Relaxed surfaces of CaY4GaS4 (I4/m)

Miller indices refer to the conventional cell with roughly a = 8.9 Å, c = 5.7 Å. A slab's termination, or an adsorbate's site, needn't be the most stable one. Unless it was free, the lattice is the bulk crystal's, which may come from another functional.

A (001) slab (4 Ca, 4 Ga, 16 S and 16 Y atoms), relaxed in r2SCAN:
40
Lattice="8.9479 0 0 0 8.9479 0 0 0 23.7676" pbc="T T F"
Ga 0 0 7.389
S 3.588 1.734 7.614
S 7.214 3.588 7.614
S 1.734 5.36 7.614
S 5.36 7.214 7.614
Ca 4.474 4.474 7.686
Y 6.282 0.896 7.788
Y 0.896 2.666 7.788
Y 8.052 6.282 7.788
Y 2.666 8.052 7.788
Ca 0 0 10.401
S 6.201 0.884 10.479
Y 3.579 1.822 10.483
S 0.884 2.747 10.479
Y 7.126 3.579 10.483
Ga 4.474 4.474 10.505
Y 1.822 5.369 10.483
S 8.064 6.201 10.479
Y 5.369 7.126 10.483
S 2.747 8.064 10.479
Ga 0 0 13.263
Y 6.296 0.895 13.285
S 3.59 1.727 13.288
Y 0.895 2.652 13.285
S 7.221 3.59 13.288
S 1.727 5.358 13.288
Y 8.053 6.296 13.285
S 5.358 7.221 13.288
Y 2.652 8.053 13.285
Ca 4.474 4.474 13.366
Y 3.578 1.808 15.98
Y 7.14 3.578 15.98
Y 1.808 5.37 15.98
Y 5.37 7.14 15.98
Ca 0 0 16.082
S 6.208 0.886 16.153
S 0.886 2.74 16.153
S 8.062 6.208 16.153
S 2.74 8.062 16.153
Ga 4.474 4.474 16.379

A (310) slab (4 Ca, 4 Ga, 16 S and 16 Y atoms), relaxed in r2SCAN:
40
Lattice="5.6451 0 0 2.8225 14.1479 0 0 0 23.9263" pbc="T T F"
S 2.823 14.12 7.532
Ga 5.645 5.65 7.584
S 2.823 2.73 7.719
Ca 2.823 5.655 7.691
S 2.823 8.675 7.677
S 5.645 11.324 7.686
Y 5.645 8.496 7.814
Y 5.645 2.798 7.903
Y 5.645 14.142 7.878
Y 2.823 11.38 7.96
Y 5.645 5.678 10.451
Y 2.823 8.451 10.519
S 5.645 8.516 10.486
Ca 5.645 0.003 10.574
Y 2.823 2.819 10.567
S 5.645 2.898 10.624
S 2.823 5.636 10.582
S 2.823 11.24 10.576
Y 5.645 11.338 10.581
Ga 5.645 14.144 10.603
S 2.823 2.852 13.344
S 5.645 5.591 13.302
Ga 2.823 8.492 13.324
Y 2.823 11.298 13.345
Y 2.823 0.038 13.408
Y 2.823 5.669 13.36
Ca 5.645 8.486 13.352
S 5.645 11.397 13.35
S 2.823 14.121 13.44
Y 5.645 2.811 13.475
Y 5.645 5.69 16.024
Y 2.823 8.495 16.048
Y 5.645 11.257 15.966
Y 2.823 14.141 16.112
Ca 2.823 2.834 16.236
S 2.823 5.759 16.208
S 2.823 11.312 16.24
S 5.645 13.962 16.249
Ga 5.645 2.839 16.343
S 5.645 8.517 16.394

A (001) slab with N added as an adsorbate (3 Ca, 3 Ga, 1 N, 12 S and 12 Y atoms), relaxed in RPBE with the first 20 atoms held:
31
Lattice="9.0473 0 0 0 9.0473 0 0 0 21.0019" pbc="T T F"
Ga 4.524 4.524 6.14
S 6.268 0.9 6.344
S 0.9 2.78 6.344
S 8.147 6.268 6.344
S 2.78 8.147 6.344
Ca 0 0 6.41
Y 3.62 1.813 6.552
Y 7.234 3.62 6.552
Y 1.813 5.427 6.552
Y 5.427 7.234 6.552
Ga 0 0 9.251
Y 6.366 0.897 9.251
S 3.633 1.739 9.251
Y 0.897 2.681 9.251
S 7.309 3.633 9.251
Ca 4.524 4.524 9.251
S 1.739 5.414 9.251
Y 8.15 6.366 9.251
S 5.414 7.309 9.251
Y 2.681 8.15 9.251
Y 1.664 5.495 11.924
Y 5.44 7.319 11.913
S 6.406 0.732 12.013
Ca 0.046 0.018 12.098
Y 3.697 1.901 12.097
Y 7.1 3.608 12.106
S 0.879 2.819 12.167
S 8.091 6.293 12.176
S 2.789 8.179 12.153
Ga 4.358 4.786 12.632
N 5.2 3.124 13.002

A (001) slab with N added as an adsorbate (3 Ca, 3 Ga, 1 N, 12 S and 12 Y atoms), relaxed in RPBE with the first 20 atoms held:
31
Lattice="9.0473 0 0 0 9.0473 0 0 0 21.0019" pbc="T T F"
Ga 4.524 4.524 6.14
S 6.268 0.9 6.344
S 0.9 2.78 6.344
S 8.147 6.268 6.344
S 2.78 8.147 6.344
Ca 0 0 6.41
Y 3.62 1.813 6.552
Y 7.234 3.62 6.552
Y 1.813 5.427 6.552
Y 5.427 7.234 6.552
Ga 0 0 9.251
Y 6.366 0.897 9.251
S 3.633 1.739 9.251
Y 0.897 2.681 9.251
S 7.309 3.633 9.251
Ca 4.524 4.524 9.251
S 1.739 5.414 9.251
Y 8.15 6.366 9.251
S 5.414 7.309 9.251
Y 2.681 8.15 9.251
N 4.525 4.523 11.583
Y 3.742 2.152 11.974
Y 6.887 3.742 11.974
Y 2.152 5.309 11.971
Y 5.31 6.9 11.97
Ca 0.003 0 12.097
S 6.246 0.956 12.095
S 0.962 2.8 12.093
S 8.089 6.248 12.095
S 2.804 8.094 12.095
Ga 4.528 4.526 13.723

A (001) slab (3 Ca, 3 Ga, 12 S and 12 Y atoms), relaxed in RPBE with the first 20 atoms held:
30
Lattice="9.0473 0 0 0 9.0473 0 0 0 21.0019" pbc="T T F"
Ga 4.524 4.524 6.14
S 6.268 0.9 6.344
S 0.9 2.78 6.344
S 8.147 6.268 6.344
S 2.78 8.147 6.344
Ca 0 0 6.41
Y 3.62 1.813 6.552
Y 7.234 3.62 6.552
Y 1.813 5.427 6.552
Y 5.427 7.234 6.552
Ga 0 0 9.251
Y 6.366 0.897 9.251
S 3.633 1.739 9.251
Y 0.897 2.681 9.251
S 7.309 3.633 9.251
Ca 4.524 4.524 9.251
S 1.739 5.414 9.251
Y 8.15 6.366 9.251
S 5.414 7.309 9.251
Y 2.681 8.15 9.251
Y 3.623 1.818 11.952
Y 7.229 3.623 11.952
Y 1.818 5.424 11.952
Y 5.425 7.229 11.952
Ca 0 0 12.096
S 6.268 0.9 12.158
S 0.9 2.779 12.158
S 8.147 6.268 12.158
S 2.779 8.147 12.158
Ga 4.524 4.524 12.362
